Relaxed point defects in PrLuO3 (Pnma)

Each is one defect in a periodic cell, named by the atoms that it adds and removes. Nearby atoms may have rearranged, and its site needn't be the most stable one. Unless it was free, the lattice is the bulk crystal's, which may come from another functional.

O in place of one Lu atom (Lu15O49Pr16, charge -3), loosely relaxed in r2SCAN:
80
Lattice="0 0 11.5189 -6.0066 -8.343 5.7594 6.0066 -8.343 5.7594" pbc="T T T"
Pr -0.209 -2.284 2.783
O 1.222 -3.799 3.983
O -1.788 -3.619 4.623
O -0.265 -6.291 5.059
Pr 3.381 -6.432 5.699
Lu 0.022 -0.056 5.703
Pr -2.666 -6.325 5.771
Lu 0.01 -4.175 5.802
O 0.325 -2.119 6.558
O -3.924 -7.91 6.783
O 1.89 -4.79 6.838
O 1.842 -7.873 6.887
O 4.655 -7.457 7.373
O -1.211 -4.936 7.451
O -1.059 -8.024 7.614
O -2.717 -10.477 7.837
O 3.406 -10.378 7.971
O 5.385 -8.24 8.397
Pr 0.4 -6.387 8.445
Lu 2.986 -12.484 8.619
Lu -2.939 -4.203 8.578
Pr -0.359 -10.333 8.691
Lu -3.032 -8.389 8.651
Lu 3.094 -8.327 8.706
Pr -0.373 -1.854 8.909
O -3.34 -6.302 9.319
O 2.682 -6.21 9.395
O 1.171 -8.814 9.697
O 1.183 -3.493 9.694
O 1.23 -11.82 9.752
O -4.709 -9.187 9.86
O -1.776 -11.884 10.27
O -1.8 -8.982 10.381
O -1.837 -3.667 10.386
O 3.958 -8.702 10.699
O -0.361 -6.28 10.655
O -0.427 -14.404 10.771
Pr -3.34 -10.517 11.371
Pr 2.652 -10.453 11.394
Lu 0.074 -4.24 11.409
Lu -0.016 -12.44 11.466
Lu -0.021 -8.323 11.483
Pr 3.384 -6.376 11.634
Pr -2.67 -6.167 11.567
O 0.348 -10.37 12.244
O 0.326 -2.246 12.153
O -4.159 -7.736 12.504
O 1.85 -13.078 12.551
O 1.742 -7.77 12.64
O 1.784 -4.875 12.637
O -1.216 -7.595 13.149
O 4.867 -7.945 13.326
O -1.12 -4.628 13.277
O -1.083 -12.814 13.351
O 3.317 -10.496 13.631
O -2.65 -10.387 13.622
Pr 0.382 -14.448 14.196
Lu -2.962 -8.309 14.249
Lu 2.921 -8.431 14.347
Pr 0.355 -6.212 14.28
Lu -3.02 -12.484 14.413
Pr -0.36 -10.535 14.493
O 2.704 -6.32 15.014
O -3.33 -6.202 15.026
O -4.793 -8.719 15.309
O 1.138 -12.125 15.4
O 1.147 -8.984 15.491
O 4.014 -8.896 16.109
O -1.82 -8.732 16.075
O -1.823 -11.827 16.157
O -0.297 -14.623 16.488
Pr -3.557 -10.068 17.126
Pr 2.723 -10.446 17.232
Lu 0.008 -8.396 17.241
Lu -0.023 -12.547 17.259
O 0.347 -10.467 17.957
O 1.943 -12.876 18.262
O -1.167 -13.245 18.984
Lu -2.947 -12.543 20.055
Pr 0.29 -14.826 20.238

O in place of one Lu atom (Lu15O49Pr16, charge -5), loosely relaxed in r2SCAN:
80
Lattice="0 0 11.5189 -6.0066 -8.343 5.7594 6.0066 -8.343 5.7594" pbc="T T T"
Pr -0.252 -2.232 3.117
O 1.296 -3.685 4.128
O -1.8 -3.809 4.635
O -0.342 -6.342 5.116
Pr -2.849 -6.263 5.616
Lu 0.072 -4.335 5.805
Lu 0.002 -0.042 5.783
Pr 3.344 -6.499 5.907
O 0.292 -2.192 6.432
O 1.796 -8.009 6.945
O 1.834 -4.966 6.91
O -4.139 -7.555 7.175
O 4.871 -7.797 7.552
O -1.041 -4.707 7.651
O -0.986 -8.019 7.768
O 3.411 -10.478 7.887
O -2.646 -10.465 8.337
Pr 0.444 -6.311 8.624
Pr -0.328 -10.384 8.701
Lu -2.944 -8.392 8.667
Lu 3.075 -8.442 8.683
Lu -2.919 -4.25 8.707
Pr -0.297 -2.313 8.662
Lu -2.804 -12.667 8.836
O 2.769 -6.351 9.403
O -3.299 -6.23 9.485
O 1.122 -3.929 9.61
O 1.267 -11.971 9.67
O 1.265 -8.967 9.831
O -4.846 -8.931 9.762
O -1.305 -13.923 9.996
O 4.246 -9.1 10.405
O -1.697 -3.554 10.435
O -1.617 -11.508 10.467
O -1.886 -8.6 10.598
O 0.882 -14.682 10.874
O -0.195 -6.324 10.904
Lu -0.008 -12.68 11.338
Pr -3.328 -10.313 11.326
Pr 2.683 -10.615 11.481
Lu 0.061 -8.446 11.563
Lu 0.206 -4.195 11.59
Pr -2.562 -6.383 11.686
Pr 3.34 -6.297 11.713
O 0.414 -10.526 12.23
O -4.077 -7.982 12.499
O 0.359 -2.267 12.466
O 1.969 -12.854 12.625
O 1.845 -7.879 12.681
O 1.821 -4.962 12.852
O -1.194 -13.264 13.09
O 4.725 -7.748 13.215
O -1.124 -4.798 13.244
O -1.071 -8.069 13.402
O -2.672 -10.535 13.619
O 3.402 -10.454 13.737
Pr 0.359 -14.597 14.304
Pr 0.282 -6.372 14.333
Lu -2.971 -4.197 14.283
Lu -2.95 -12.567 14.38
Pr -0.28 -10.518 14.428
Lu -3.023 -8.518 14.432
Lu 3.007 -8.374 14.453
O -3.158 -6.324 14.763
O -5.09 -8.798 15.055
O 2.388 -6.426 15.229
O 1.31 -11.934 15.525
O 1.124 -9.001 15.557
O -1.489 -12.082 15.809
O 4.086 -8.761 16.313
O -2.069 -8.586 16.34
O -0.3 -14.698 16.548
Lu 0.019 -12.565 17.231
Pr 2.65 -10.441 17.166
Pr -5.691 -8.551 17.289
Lu -0.145 -8.432 17.305
O 0.326 -10.517 17.969
O 1.89 -13.074 18.285
O -1.237 -13.13 18.876
Pr 0.353 -14.669 20.105

O in place of one Lu atom (Lu15O49Pr16, charge -2, atomic moments summing to 0.9 μB), loosely relaxed in r2SCAN:
80
Lattice="0 0 11.5189 -6.0066 -8.343 5.7594 6.0066 -8.343 5.7594" pbc="T T T"
Pr -0.244 -2.32 2.841
O 1.214 -3.815 3.973
O -1.795 -3.621 4.616
O -0.268 -6.29 5.057
Pr 3.319 -6.388 5.655
Pr -2.675 -6.319 5.788
Lu 0.007 -4.175 5.796
O 0.328 -2.116 6.552
O 1.878 -4.776 6.845
O 1.846 -7.864 6.872
O -3.981 -7.839 6.85
O 4.683 -7.517 7.354
O -1.214 -4.912 7.446
O -1.065 -7.99 7.598
O -2.707 -10.455 7.839
O 3.383 -10.388 7.954
O 5.363 -8.238 8.287
Pr 0.376 -6.346 8.446
Lu -2.925 -4.177 8.595
Pr -0.366 -10.371 8.679
Lu -3.012 -8.383 8.661
Lu 2.982 -8.376 8.696
Pr -0.36 -1.878 8.9
O -3.309 -6.281 9.338
O 2.697 -6.25 9.354
O 1.164 -8.863 9.707
O 1.186 -3.5 9.718
O 1.212 -11.843 9.76
O -4.726 -9.17 9.832
O -1.797 -11.915 10.283
O -1.784 -8.996 10.382
O -1.803 -3.607 10.367
O 4.036 -8.756 10.581
O -0.352 -6.275 10.668
O -0.446 -14.415 10.852
Pr -3.345 -10.505 11.377
Pr 2.661 -10.465 11.403
Lu 0.065 -4.232 11.435
Lu -0.034 -12.426 11.485
Lu -5.962 -8.385 11.471
Lu -0.021 -8.334 11.491
Pr 3.403 -6.344 11.616
Pr -2.662 -6.188 11.591
O 0.317 -2.248 12.21
O 0.355 -10.374 12.264
O -4.139 -7.758 12.51
O 1.865 -13.047 12.555
O 1.791 -7.782 12.593
O 1.804 -4.862 12.615
O -1.194 -7.634 13.177
O 4.854 -7.913 13.29
O -1.132 -4.654 13.286
O -1.08 -12.848 13.367
O 3.34 -10.479 13.63
O -2.651 -10.398 13.629
Pr 0.461 -14.425 14.172
Lu 2.926 -8.425 14.328
Lu -2.966 -8.312 14.271
Pr 0.361 -6.214 14.285
Lu -3.01 -12.485 14.424
Pr -0.371 -10.52 14.515
O 2.715 -6.304 14.982
O -3.361 -6.214 15.042
O -4.795 -8.737 15.332
O 1.157 -12.097 15.403
O 1.135 -8.949 15.467
O -1.835 -8.762 16.098
O 4.008 -8.823 16.12
O -1.832 -11.865 16.175
O -0.286 -14.632 16.45
Pr -3.574 -10.082 17.142
Pr 2.73 -10.419 17.208
Lu -0.001 -8.393 17.235
Lu -0.004 -12.555 17.256
O 0.368 -10.465 17.949
O 1.954 -12.891 18.25
O -1.143 -13.23 18.998
Lu -2.954 -12.53 20.032
Lu 2.967 -12.5 20.134
Pr 0.255 -14.837 20.296

O in place of one Lu atom (Lu15O49Pr16, charge -4, atomic moments summing to 0.9 μB), loosely relaxed in r2SCAN:
80
Lattice="0 0 11.5189 -6.0066 -8.343 5.7594 6.0066 -8.343 5.7594" pbc="T T T"
Pr -0.291 -2.201 2.984
O 1.162 -3.739 4.014
O -1.862 -3.757 4.699
O -0.238 -6.306 5.139
Pr -2.691 -6.277 5.701
Lu 0.008 -4.24 5.806
Lu 0.034 -0.08 5.758
Pr 3.222 -6.282 5.972
O 0.327 -2.153 6.474
O 1.834 -4.708 6.909
O 1.776 -7.828 6.955
O -4.183 -7.506 7.164
O 4.802 -7.712 7.513
O -1.158 -4.83 7.554
O -1.046 -7.978 7.739
O 3.387 -10.447 7.901
O -2.67 -10.474 8.376
Pr 0.409 -6.29 8.624
Lu -2.988 -8.369 8.678
Lu 3.048 -8.399 8.652
Lu -2.946 -4.293 8.689
Pr -0.363 -2.202 8.73
Pr -0.354 -10.378 8.768
O 2.77 -6.283 9.387
O -3.332 -6.277 9.519
O 1.046 -3.887 9.575
O 1.23 -11.899 9.692
O -4.849 -8.98 9.754
O 1.209 -8.868 9.77
O -0.891 -14.687 10.378
O -1.82 -12.04 10.448
O 4.203 -8.999 10.409
O -1.774 -3.752 10.477
O -1.869 -8.777 10.574
O 1.111 -14.559 10.665
O -0.237 -6.319 10.89
Pr -3.3 -10.469 11.324
Lu 0.051 -12.725 11.366
Pr 2.65 -10.523 11.489
Lu 0.038 -8.404 11.551
Lu 0.183 -4.169 11.559
Pr 3.363 -6.424 11.69
Pr -2.561 -6.307 11.704
O 0.31 -10.545 12.098
O 0.324 -2.184 12.337
O 1.896 -8.012 12.649
O -4.11 -7.858 12.551
O 1.861 -12.888 12.681
O 1.804 -5.018 12.741
O -1.176 -13.171 13.165
O 4.771 -7.841 13.226
O -1.071 -4.675 13.316
O -1.02 -7.996 13.397
O -2.59 -10.49 13.598
O 3.34 -10.509 13.721
Pr 0.32 -14.564 14.362
Pr -0.212 -10.567 14.379
Lu -2.936 -8.488 14.441
Pr 0.29 -6.308 14.369
Lu -2.979 -4.173 14.357
Lu 3.033 -4.24 14.387
Lu -2.975 -12.472 14.465
Lu 3.032 -8.381 14.488
O -2.999 -6.296 14.753
O -5.01 -8.773 15.047
O 2.562 -6.352 15.194
O 1.281 -11.994 15.57
O 1.169 -9.022 15.583
O -1.508 -11.955 15.879
O 4.193 -9.143 16.132
O -2.011 -8.515 16.359
O -0.311 -14.668 16.612
Pr 2.679 -10.559 17.162
Pr -5.776 -8.381 17.215
Lu -0.034 -12.521 17.289
Lu -0.093 -8.443 17.332
O 0.343 -10.491 18.071
O 1.876 -13.056 18.335
O -1.224 -13.196 18.981
Pr 0.493 -14.742 19.916

O in place of one Lu atom (Lu15O49Pr16, charge -6, atomic moments summing to 0.6 μB), loosely relaxed in r2SCAN:
80
Lattice="0 0 11.5189 -6.0066 -8.343 5.7594 6.0066 -8.343 5.7594" pbc="T T T"
Pr -0.28 -2.215 3.223
O 1.315 -3.685 4.158
O -1.81 -3.8 4.665
O -0.359 -6.33 5.094
Pr -2.872 -6.269 5.629
Lu 0.078 -4.332 5.836
Lu 0.013 -0.026 5.827
Pr 3.379 -6.535 5.903
O 0.342 -2.169 6.404
O 1.805 -8.038 6.934
O 1.838 -5.016 6.899
O -4.106 -7.611 7.132
O 4.857 -7.852 7.537
O -0.991 -8.016 7.742
O -1.061 -4.743 7.652
O 3.395 -10.484 7.899
O -2.623 -10.471 8.341
Pr -0.318 -10.388 8.686
Lu 3.072 -8.457 8.685
Lu -2.938 -8.401 8.654
Pr 0.442 -6.318 8.66
Lu -2.935 -4.248 8.692
Pr -0.304 -2.327 8.734
Lu -2.81 -12.664 8.838
O 2.787 -6.372 9.38
O -3.31 -6.239 9.448
O 1.123 -4.039 9.562
O 1.267 -11.973 9.682
O 1.255 -8.968 9.834
O -4.847 -8.883 9.771
O -1.32 -13.904 9.997
O 4.224 -9.067 10.447
O -1.601 -11.489 10.471
O -1.769 -3.659 10.488
O -1.862 -8.58 10.574
O 0.855 -14.698 10.901
O -0.168 -6.305 10.941
Pr -3.318 -10.29 11.318
Lu -0.01 -12.681 11.354
Pr 2.668 -10.608 11.495
Lu 0.056 -8.443 11.568
Pr -2.526 -6.314 11.639
Lu 0.225 -4.07 11.59
Pr 3.33 -6.279 11.699
O 0.406 -10.522 12.267
O -4.033 -7.936 12.446
O 1.959 -12.868 12.619
O 1.848 -7.879 12.671
O 0.449 -2.267 12.692
O 1.831 -4.948 12.847
O -1.196 -13.3 13.091
O 4.7 -7.695 13.204
O -1.118 -4.764 13.249
O -1.071 -8.046 13.394
O -2.681 -10.536 13.611
O 3.385 -10.456 13.741
Pr 0.363 -14.684 14.254
Pr 0.291 -6.339 14.3
Lu -2.96 -4.195 14.295
Lu -2.95 -12.587 14.355
Lu -3.033 -8.491 14.391
Lu 3.006 -8.371 14.442
Pr -0.311 -10.495 14.466
O -3.155 -6.312 14.78
O -5.11 -8.678 14.939
O 2.382 -6.43 15.23
O 1.295 -11.923 15.516
O 1.132 -8.997 15.557
O -1.528 -12.079 15.823
O 4.081 -8.794 16.292
O -2.038 -8.636 16.279
O -0.3 -14.693 16.524
Lu 0.017 -12.582 17.211
Pr 2.626 -10.458 17.176
Pr -5.68 -8.677 17.241
Lu -0.14 -8.416 17.292
O 0.309 -10.516 17.943
O 1.89 -13.048 18.291
O -1.231 -13.104 18.874
Pr 0.353 -14.648 20.132

Pr in place of one O atom (Lu16O47Pr17, charge +1), loosely relaxed in r2SCAN:
80
Lattice="0 0 11.5189 -6.0066 -8.343 5.7594 6.0066 -8.343 5.7594" pbc="T T T"
Pr -0.365 -2.256 3.025
O 1.152 -3.75 4.018
O -1.834 -3.577 4.644
O -0.41 -6.26 4.995
Lu -0.055 -8.267 5.824
Pr -2.819 -6.263 5.838
Pr 3.369 -6.263 5.823
Lu -0.054 -4.248 5.816
Lu 0 -0.044 5.769
O 0.334 -2.152 6.54
O 1.849 -7.779 6.875
O 1.854 -4.736 6.873
O -4.381 -7.694 6.959
O -1.558 -7.776 7.328
O -1.522 -4.779 7.347
O 4.769 -7.744 7.398
O -2.65 -10.512 7.835
O 3.342 -10.451 7.881
Lu -3.277 -8.617 8.519
Lu 3.121 -8.41 8.597
Lu 2.956 -12.473 8.703
Pr 1.042 -6.233 8.703
Pr -0.339 -10.33 8.771
Pr -0.332 -2.172 8.773
Pr -1.592 -6.269 9.17
O 3.211 -6.256 9.397
O 1.202 -11.816 9.8
O -4.848 -9.126 9.835
O 1.273 -8.784 9.772
O 1.275 -3.72 9.771
O 4.28 -8.974 10.329
O -1.816 -8.811 10.263
O -1.813 -3.688 10.269
O -1.816 -11.874 10.355
O -0.318 -14.598 10.726
O -0.226 -6.257 11.06
Pr -3.365 -10.446 11.417
Pr 2.664 -10.328 11.354
Lu -0.022 -12.474 11.491
Lu -0.018 -8.359 11.54
Lu -0.017 -4.152 11.539
Lu -0.024 -0.04 11.498
Pr 3.409 -6.263 11.721
Pr -2.78 -6.261 11.965
O 0.335 -10.418 12.278
O 0.346 -2.092 12.28
O 1.838 -7.821 12.621
O 1.85 -4.692 12.607
O 1.655 -13.129 12.698
O -4.241 -7.84 12.711
O -1.231 -13.108 13.154
O 4.795 -7.779 13.249
O -1.206 -7.823 13.328
O -1.201 -4.685 13.331
O -2.667 -10.405 13.64
O 3.359 -10.354 13.598
Pr 0.172 -14.598 14.299
Lu 2.747 -12.246 14.287
Pr 0.345 -6.256 14.306
Lu -2.875 -12.441 14.356
Lu 2.996 -8.334 14.4
Lu 2.999 -4.184 14.398
Pr -0.359 -10.26 14.544
Lu -3.046 -8.383 14.463
O -3.379 -6.255 15.02
O 2.717 -6.258 15.079
O 1.158 -8.78 15.546
O 1.162 -11.746 15.589
O -4.8 -9.03 15.567
O -1.719 -11.886 16.088
O 4.191 -8.973 16.118
O -1.823 -8.946 16.152
O -0.235 -14.603 16.643
Pr -3.333 -10.53 17.112
Pr 2.64 -10.402 17.177
Lu 0.003 -12.474 17.29
O 0.336 -10.368 18.06
O 1.773 -13.021 18.465
O -1.213 -13.093 19.004
Pr 0.267 -14.606 20.015

Pr in place of one O atom (Lu16O47Pr17, charge +3), loosely relaxed in r2SCAN:
80
Lattice="0 0 11.5189 -6.0066 -8.343 5.7594 6.0066 -8.343 5.7594" pbc="T T T"
Pr -0.367 -2.247 3.006
O 1.151 -3.74 4.012
O -1.87 -3.634 4.709
O -0.369 -6.257 5.093
Lu -0.037 -8.328 5.799
Pr -2.728 -6.263 5.769
Pr 3.413 -6.26 5.836
Lu -0.037 -4.186 5.795
O 0.351 -2.117 6.514
O 1.866 -7.785 6.867
O -4.235 -7.726 6.904
O 1.87 -4.725 6.861
O 4.811 -7.767 7.431
O -1.263 -7.747 7.588
O -1.265 -4.764 7.584
O -2.648 -10.523 7.81
O 3.332 -10.457 7.895
Pr 0.863 -6.252 8.397
Lu -3.243 -8.685 8.5
Lu 3.12 -8.405 8.6
Lu 2.941 -12.459 8.719
Pr -0.307 -10.346 8.74
Pr -0.31 -2.17 8.738
Pr -1.801 -6.256 9.289
O 2.954 -6.256 9.312
O 1.212 -8.781 9.738
O 1.21 -3.738 9.732
O 1.202 -11.806 9.807
O -4.849 -9.099 9.786
O 4.258 -8.967 10.328
O -1.91 -8.648 10.312
O -1.912 -3.866 10.313
O -1.79 -11.833 10.351
O -0.299 -14.601 10.751
O -0.222 -6.257 10.886
Pr 2.64 -10.313 11.331
Pr -3.353 -10.411 11.428
Lu -0.002 -12.475 11.495
Lu 5.997 -8.353 11.504
Lu -0.002 -0.041 11.496
Lu -0.009 -8.334 11.558
Lu -0.009 -4.18 11.557
Pr 3.341 -6.261 11.652
Pr -2.748 -6.261 12.115
O 0.328 -10.405 12.271
O 0.327 -2.11 12.27
O 1.806 -7.79 12.646
O 1.816 -4.718 12.634
O 1.775 -13.132 12.659
O -4.275 -7.822 12.745
O -1.196 -13.095 13.188
O 4.77 -7.754 13.211
O -1.197 -7.809 13.353
O -1.195 -4.708 13.351
O 3.354 -10.334 13.572
O -2.673 -10.402 13.657
Pr 0.219 -14.602 14.28
Lu 2.762 -12.174 14.256
Lu -2.883 -12.452 14.36
Lu 3.016 -8.315 14.405
Pr 0.373 -6.256 14.37
Lu 3.016 -4.197 14.403
Pr -0.364 -10.261 14.524
Lu -3.066 -8.399 14.481
O -3.352 -6.257 15.017
O 2.742 -6.255 15.119
O 1.154 -11.761 15.543
O 1.156 -8.777 15.539
O -4.805 -9.055 15.568
O -1.751 -11.891 16.09
O 4.22 -9.023 16.109
O -1.87 -8.877 16.231
O -0.31 -14.601 16.553
Pr -3.368 -10.541 17.09
Pr 2.654 -10.442 17.185
Lu -0.01 -12.505 17.263
O 0.352 -10.398 18.034
O 1.738 -13.035 18.497
O -1.235 -13.104 18.97
Pr 0.239 -14.601 20.006

Pr in place of one O atom (Lu16O47Pr17, charge +5), loosely relaxed in r2SCAN:
80
Lattice="0 0 11.5189 -6.0066 -8.343 5.7594 6.0066 -8.343 5.7594" pbc="T T T"
Pr -0.345 -2.168 3.015
O 1.131 -3.833 3.866
O -1.899 -3.922 4.833
O -0.295 -6.314 5.112
Lu 0.066 -8.318 5.782
Pr 3.263 -6.239 5.819
Lu 0.073 -4.214 5.757
Pr -2.666 -6.248 5.865
O 0.387 -2.144 6.345
O -4.266 -7.939 6.816
O 1.859 -7.872 6.922
O 1.838 -4.773 6.945
O 4.668 -7.924 7.34
O -1.204 -7.646 7.47
O -2.498 -10.361 7.748
O -1 -4.571 7.698
O 3.312 -10.525 8.241
Pr 0.449 -6.255 8.495
Pr -0.294 -2.047 8.524
Lu -2.974 -12.459 8.62
Lu -2.953 -8.304 8.635
Lu -2.843 -4.255 8.558
Lu 3.07 -8.279 8.78
Pr -0.171 -10.424 8.974
O 2.747 -6.221 9.449
O -3.573 -6.203 9.492
O -4.744 -9.046 9.655
O 1.151 -3.496 9.747
O 1.231 -12.066 9.784
O 1.281 -8.888 9.809
O -1.735 -11.823 10.283
O 4.313 -9.04 10.372
O -1.752 -8.783 10.393
O -0.305 -6.228 10.721
O -2.71 -3.795 10.66
O -0.378 -14.544 10.755
Pr 2.739 -10.528 11.329
Lu -5.897 -8.391 11.425
Lu -0.016 -12.531 11.532
Pr -3.243 -10.34 11.458
Lu 0.15 -8.268 11.511
Lu 0.051 -4.266 11.514
Pr -2.475 -6.504 11.698
Pr 3.51 -6.214 11.665
O 0.369 -10.405 12.085
O -0.17 -2.1 12.125
O 2.06 -4.285 12.344
O -4.002 -8.092 12.569
O 1.85 -7.59 12.621
O 1.72 -13.146 12.812
O -1.315 -13.265 13.101
O 4.882 -7.816 13.171
O -1.119 -4.86 13.265
O -1.068 -7.953 13.375
O -2.578 -10.466 13.683
O 3.249 -10.501 13.669
Pr 0.225 -14.804 14.069
Pr -0.292 -10.196 14.289
Lu 3.017 -8.361 14.295
Lu -2.905 -12.51 14.407
Pr 0.412 -6.311 14.425
Lu -2.984 -8.425 14.459
Lu -2.934 -4.343 14.461
O 2.823 -6.198 14.96
O -3.307 -6.417 15.225
O 1.128 -8.695 15.421
O -4.88 -8.882 15.456
O -1.093 -12.052 15.724
O 4.233 -8.883 15.967
O -1.811 -9.272 16.344
O -0.296 -14.777 16.357
Pr 0.969 -12.925 16.792
Lu 5.876 -8.202 17.104
Pr -3.958 -10.207 17.225
Pr 3.064 -10.101 17.527
Lu -1.327 -11.162 17.611
O 0.598 -10.538 17.931
O 1.866 -13.557 18.655
O -1.091 -12.964 18.784
Pr 0.282 -14.606 20.037

Pr in place of one O atom (Lu16O47Pr17, charge -1), loosely relaxed in r2SCAN:
80
Lattice="0 0 11.5189 -6.0066 -8.343 5.7594 6.0066 -8.343 5.7594" pbc="T T T"
Lu -2.975 -4.159 2.901
Pr -0.419 -2.085 2.852
O 1.206 -3.451 3.99
O -1.876 -3.588 4.695
O -0.344 -6.225 5.017
Lu -0.023 -4.129 5.67
Lu -0.045 -8.293 5.823
Pr 3.36 -6.273 5.797
Lu -0.072 -0.109 5.826
Pr -2.712 -6.223 5.868
O 0.311 -2.118 6.547
O 2.097 -4.442 6.572
O -4.368 -7.655 6.91
O 1.844 -7.736 6.871
O -1.536 -7.793 7.306
O 4.812 -8.007 7.53
O -1.191 -4.668 7.517
O -2.701 -10.525 7.783
O 3.244 -10.414 7.946
Pr 0.925 -5.763 8.264
Lu -3.232 -8.585 8.471
Lu 2.907 -8.367 8.688
Pr -0.352 -10.459 8.804
Pr -0.345 -2.158 8.797
Pr -1.386 -6.4 9.273
O 3.155 -6.239 9.328
O 1.124 -12.082 9.692
O 1.293 -3.68 9.72
O -4.937 -8.842 9.754
O 1.255 -9.129 9.909
O -1.804 -8.905 10.24
O -1.795 -11.928 10.31
O -1.811 -3.676 10.317
O 4.129 -8.83 10.459
O -0.362 -14.636 10.731
Pr -3.354 -10.475 11.414
Pr 2.606 -10.43 11.409
Lu -0.01 -12.527 11.497
Pr -3.251 -6.254 11.531
Lu -0.047 -4.272 11.527
Lu -0.015 -0.032 11.479
Lu -0.056 -8.348 11.559
Pr 3.386 -6.312 11.631
O -0.903 -6.296 11.733
O 0.329 -2.113 12.144
O 0.272 -10.468 12.242
O 1.876 -12.914 12.508
O 1.815 -7.797 12.609
O 1.834 -4.785 12.558
O -4.23 -7.941 12.694
O -1.123 -13.227 13.195
O 4.797 -7.735 13.31
O -2.619 -10.417 13.637
O -0.93 -8.175 13.613
O -0.964 -4.324 13.566
O 3.328 -10.353 13.664
Pr 0.239 -6.259 14.189
Lu -2.797 -12.456 14.305
Lu 2.847 -12.338 14.308
Pr 0.159 -14.776 14.394
Lu -2.96 -8.365 14.424
Lu 2.97 -8.312 14.408
Lu 2.933 -4.184 14.368
Pr -0.304 -10.303 14.528
O -3.284 -6.271 15.039
O 2.583 -6.24 15.111
O -4.776 -8.987 15.539
O 1.235 -11.885 15.62
O 1.254 -8.926 15.648
O -1.718 -11.916 16.076
O 4.192 -8.94 16.119
O -1.83 -8.965 16.192
O -0.066 -14.597 16.739
Pr -3.372 -10.531 17.04
Pr 2.645 -10.415 17.184
Lu -0.048 -12.408 17.322
O 0.32 -10.365 18.069
O 1.771 -12.913 18.446
O -1.226 -13.088 19.022
Pr 0.313 -14.548 20.048

Pr in place of one O atom (Lu16O47Pr17, charge -3), loosely relaxed in r2SCAN:
80
Lattice="0 0 11.5189 -6.0066 -8.343 5.7594 6.0066 -8.343 5.7594" pbc="T T T"
Pr -0.36 -2.178 3.005
O 1.203 -3.646 4.048
O -1.733 -3.582 4.469
O -0.399 -6.319 5.06
Lu -0.044 -4.214 5.726
Lu -0.004 -8.365 5.821
Pr -2.74 -6.355 5.909
Pr 3.372 -6.183 5.898
O 0.248 -2.123 6.382
O -4.029 -8.213 6.683
O 1.839 -4.653 6.836
O 1.794 -7.669 6.891
O 4.704 -7.753 7.362
O -1.14 -4.779 7.476
O -1.095 -7.859 7.68
O -2.694 -10.39 8.044
O 3.299 -10.413 7.957
O -3.652 -6.133 8.236
Lu 2.989 -8.328 8.589
Pr 0.343 -6.209 8.636
Lu -3.024 -12.474 8.686
Lu -3.047 -8.168 8.733
Lu 2.959 -4.122 8.652
Pr -0.313 -2.078 8.681
Pr -0.409 -10.27 8.825
O 2.801 -6.234 9.305
O 1.14 -11.805 9.661
O -4.822 -8.95 9.741
O 1.059 -3.766 9.693
O 1.227 -8.829 9.809
O -1.799 -3.408 10.012
O 4.298 -8.894 10.23
O -1.799 -11.91 10.422
O -1.813 -8.842 10.537
O -0.198 -14.571 10.894
O -0.063 -6.308 10.922
Pr 2.711 -10.471 11.162
Pr -3.413 -10.429 11.435
Lu 0.068 -12.459 11.472
Lu -0.299 -4.188 11.469
Lu 0.121 -8.386 11.627
Pr 3.263 -6.11 11.635
O 2.155 -12.684 12.038
Pr -2.334 -6.762 12.085
O 0.084 -2.121 12.194
O 0.423 -10.437 12.292
O 1.806 -4.493 12.611
O 1.805 -7.61 12.718
O -4.293 -8.099 12.815
O -1.227 -13.014 13.21
O 4.735 -7.742 13.162
O 3.365 -10.296 13.419
O -1.009 -4.728 13.495
O -0.945 -8.117 13.587
O -2.67 -10.457 13.674
Lu 3.014 -12.343 13.979
Lu 3.01 -8.346 14.341
Pr 0.036 -14.59 14.405
Pr 0.396 -6.264 14.37
Pr -0.34 -10.404 14.516
Lu -2.996 -8.45 14.556
O -3.324 -6.329 15.092
O 2.701 -6.244 15.172
O -4.79 -9.048 15.578
O 1.259 -8.977 15.602
O 4.359 -8.835 15.949
O -1.924 -12.001 16.225
O -1.804 -9.048 16.284
Pr 2.166 -13.523 16.413
O -0.387 -14.543 16.665
Lu 0.004 -16.649 17.246
Pr 2.821 -10.274 17.17
Lu -5.985 -8.355 17.271
Pr -3.49 -10.483 17.353
Lu -0.167 -12.354 17.483
O 0.375 -10.374 18.14
O 1.359 -13.303 18.737
O -1.356 -13.166 19.067
Lu 2.936 -12.552 19.978
Pr 0.244 -14.709 20.069
